Relaxed structures: K2RuF6

One point defect at a time was put into K2RuF6: F vacancy; K vacancy; O interstitial. The perfect cell has 27 atoms. Its lattice was held, and the atoms relaxed.

A neutral F vacancy in K2RuF6 (P-3m1), 27-atom cell, spin-polarized, relaxed in r2SCAN:
26
Lattice="5.734 0 4.6028 -2.867 4.9658 4.6028 -2.867 -4.9658 4.6028" pbc="T T T"
F -1.444 -0.843 3.533
F 1.274 -0.712 3.45
F -0.128 1.702 3.593
Ru -0.061 0.02 4.592
F -1.241 -4.271 5.43
F -2.636 3.281 5.419
F 0.013 -1.633 5.615
F -1.396 0.73 5.73
F 1.329 0.852 5.651
F 4.222 0.861 5.686
K -2.814 -1.821 5.873
K 2.873 -1.551 5.884
K 0.09 3.307 6.021
K 2.807 1.555 7.823
K -2.802 1.73 7.843
K -0.018 -3.318 7.947
F 2.878 -3.363 8.105
F 1.296 -0.836 8.198
F -0.035 1.632 8.207
F 1.356 4.166 8.173
F -1.475 -0.785 8.282
Ru -0.002 0.018 9.294
F 1.465 0.789 10.317
F 0.05 -1.564 10.411
F -1.294 0.874 10.367
Ru 0.036 -0.018 13.714

A neutral F vacancy in K2RuF6 (P-3m1), 27-atom cell, spin-polarized, relaxed in PBEsol:
26
Lattice="5.7407 0 4.6407 -2.8704 4.9716 4.6407 -2.8704 -4.9716 4.6407" pbc="T T T"
F -1.411 -0.829 3.532
F 1.356 -0.712 3.491
F -0.088 1.677 3.591
Ru -0.037 0.021 4.607
F -1.297 -4.285 5.404
F -2.655 3.276 5.424
F 0.013 -1.612 5.641
F -1.428 0.734 5.719
F 1.344 0.837 5.685
F 4.259 0.864 5.732
K -2.83 -1.746 5.873
K 2.833 -1.604 5.95
K 0.083 3.289 6.067
K 2.82 1.495 7.9
K -2.755 1.757 7.897
K -0.016 -3.274 8.051
F 2.837 -3.337 8.201
F 1.392 4.164 8.248
F 1.334 -0.829 8.315
F -0.012 1.614 8.306
F -1.458 -0.775 8.37
Ru -0.014 0.015 9.406
F 0.017 -1.562 10.529
F 1.418 0.778 10.462
F -1.362 0.859 10.469
Ru 0.006 -0.012 13.818

A neutral K vacancy in K2RuF6 (P-3m1), 27-atom cell, spin-polarized, relaxed in r2SCAN:
{"group": "R3", "cell": {"a": 9.932, "c": 13.808}, "sites": [["F", "9b", 0.0016, 0.8254, 0.7447], ["F", "9b", 0.002, 0.5062, 0.5896], ["F", "9b", 0.009, 0.5098, 0.9249], ["F", "9b", 0.1586, 0.672, 0.0743], ["F", "9b", 0.1621, 0.8249, 0.5904], ["F", "9b", 0.165, 0.6693, 0.7416], ["K", "3a", 0, 0, 0.2333], ["K", "3a", 0, 0, 0.9003], ["K", "9b", 0.0026, 0.3252, 0.4343], ["Ru", "9b", 0.0021, 0.6687, 0.6656]]}

A neutral K vacancy in K2RuF6 (P-3m1), 27-atom cell, spin-polarized, relaxed in PBEsol:
{"group": "R3", "cell": {"a": 9.943, "c": 13.922}, "sites": [["F", "9b", 0.0032, 0.5071, 0.59], ["F", "9b", 0.0037, 0.8245, 0.744], ["F", "9b", 0.0064, 0.5131, 0.9239], ["F", "9b", 0.158, 0.6701, 0.0736], ["F", "9b", 0.1634, 0.6678, 0.7421], ["F", "9b", 0.1661, 0.824, 0.5904], ["K", "3a", 0, 0, 0.2356], ["K", "3a", 0, 0, 0.8986], ["K", "9b", 0.0034, 0.3204, 0.4357], ["Ru", "9b", 0.0039, 0.6687, 0.6655]]}

A neutral O interstitial in K2RuF6 (P-3m1), 27-atom cell, spin-polarized, relaxed in r2SCAN:
28
Lattice="5.734 0 4.6028 -2.867 4.9658 4.6028 -2.867 -4.9658 4.6028" pbc="T T T"
O -0.609 0.346 1.392
F -1.389 -0.965 3.454
F 1.332 -0.707 3.618
F -0.129 1.592 3.711
Ru -0.179 -0.093 4.632
Ru -2.628 4.836 4.65
F -1.016 -4.325 5.452
F 3.339 1.258 5.518
F -2.313 3.088 5.491
F -0.161 -1.725 5.613
F -1.71 0.462 5.62
K -3.04 -1.885 5.873
K 2.819 -1.388 5.875
F 0.93 0.703 5.898
K 0.231 3.339 5.957
K 0.023 -3.317 7.73
K -2.883 1.633 7.731
F -4.222 -0.79 7.942
K 2.857 1.672 7.936
F -0.103 1.694 8.044
F 2.903 -3.458 8.235
F -1.344 -0.745 8.224
F 1.383 -0.728 8.234
F 1.599 4.057 8.289
Ru 0.003 0.197 9.205
F -1.321 1.087 10.231
F 1.341 1.142 10.182
F 0.03 -1.212 10.425

A neutral O interstitial in K2RuF6 (P-3m1), 27-atom cell, spin-polarized, relaxed in PBEsol:
28
Lattice="5.7407 0 4.6407 -2.8704 4.9716 4.6407 -2.8704 -4.9716 4.6407" pbc="T T T"
O -0.591 0.371 1.398
F -1.429 -0.938 3.464
F 1.309 -0.756 3.675
F -0.116 1.554 3.743
Ru -0.199 -0.123 4.672
Ru -2.606 4.833 4.703
F -0.968 -4.407 5.497
F -2.326 3.086 5.532
F 3.391 1.315 5.564
F -0.241 -1.751 5.654
F -1.714 0.47 5.655
K -3.112 -1.854 5.879
K 2.849 -1.356 5.896
F 0.963 0.633 5.932
K 0.232 3.253 5.96
K 0.032 -3.349 7.795
K -2.877 1.64 7.805
F -4.245 -0.818 8.014
K 2.861 1.675 7.995
F -0.039 1.708 8.092
F 2.965 -3.472 8.334
F -1.363 -0.698 8.326
F 1.35 -0.725 8.325
F 1.616 4.096 8.384
Ru -0.007 0.23 9.293
F -1.304 1.175 10.304
F 1.347 1.154 10.258
F -0.041 -1.173 10.537
